Relaxed surfaces of Li3TaSe4 (C2/c)

Miller indices refer to the conventional cell with roughly a = 10.8 Å, b = 10.8 Å, c = 11.9 Å, beta = 115.3°. A slab's termination, or an adsorbate's site, needn't be the most stable one. Unless it was free, the lattice is the bulk crystal's, which may come from another functional.

A (010) slab (24 Li, 32 Se and 8 Ta atoms), relaxed in r2SCAN+rVV10:
64
Lattice="10.7449 0 0 -5.0923 10.7712 0 0 0 23.1948" pbc="T T F"
Se 8.32 1.557 7.334
Se -0.121 3.829 7.334
Se -2.432 6.487 7.313
Se 5.538 9.67 7.313
Se 2.505 1.492 7.368
Se 5.694 3.893 7.368
Se 2.883 6.692 7.499
Se 0.224 9.465 7.499
Li 5.552 1.346 7.724
Li 2.647 4.04 7.724
Li 5.657 6.524 7.684
Li -2.55 9.633 7.684
Li 0.17 6.674 7.758
Li 2.937 9.483 7.758
Ta 0.123 1.271 7.922
Ta 8.076 4.115 7.922
Ta 2.993 6.65 9.919
Li -2.406 6.723 9.929
Li 5.513 9.434 9.929
Ta 0.114 9.507 9.919
Li 2.774 1.254 10.073
Li 8.121 1.36 10.119
Li 0.078 4.025 10.119
Li 5.425 4.131 10.073
Se 5.456 1.2 10.323
Se 0.059 1.299 10.311
Se 8.14 4.087 10.311
Se 2.743 4.185 10.323
Se 5.428 6.823 10.271
Se 0.359 6.908 10.342
Se 2.747 9.249 10.342
Se -2.321 9.334 10.271
Se 7.974 1.438 12.924
Se 2.905 1.523 12.853
Se 0.225 3.948 12.924
Se 5.293 3.863 12.853
Se 2.909 6.586 12.872
Se -2.488 6.684 12.884
Se 5.594 9.473 12.884
Se 0.197 9.571 12.872
Li 0.228 6.64 13.122
Li 5.575 6.746 13.075
Li -2.468 9.411 13.075
Li 2.878 9.517 13.122
Li 0.14 1.337 13.266
Ta 5.539 1.264 13.276
Li 8.059 4.049 13.266
Ta 2.66 4.121 13.276
Ta -2.423 6.656 15.273
Ta 5.53 9.5 15.273
Li 2.716 1.288 15.437
Li 5.483 4.098 15.437
Li 8.203 1.138 15.511
Li -0.004 4.248 15.511
Li 3.005 6.732 15.471
Li 0.101 9.425 15.471
Se 5.429 1.306 15.696
Se 2.77 4.08 15.696
Se -0.041 6.878 15.827
Se 3.148 9.279 15.827
Se 0.114 1.102 15.882
Se 8.085 4.284 15.882
Se 5.774 6.942 15.861
Se -2.667 9.215 15.861
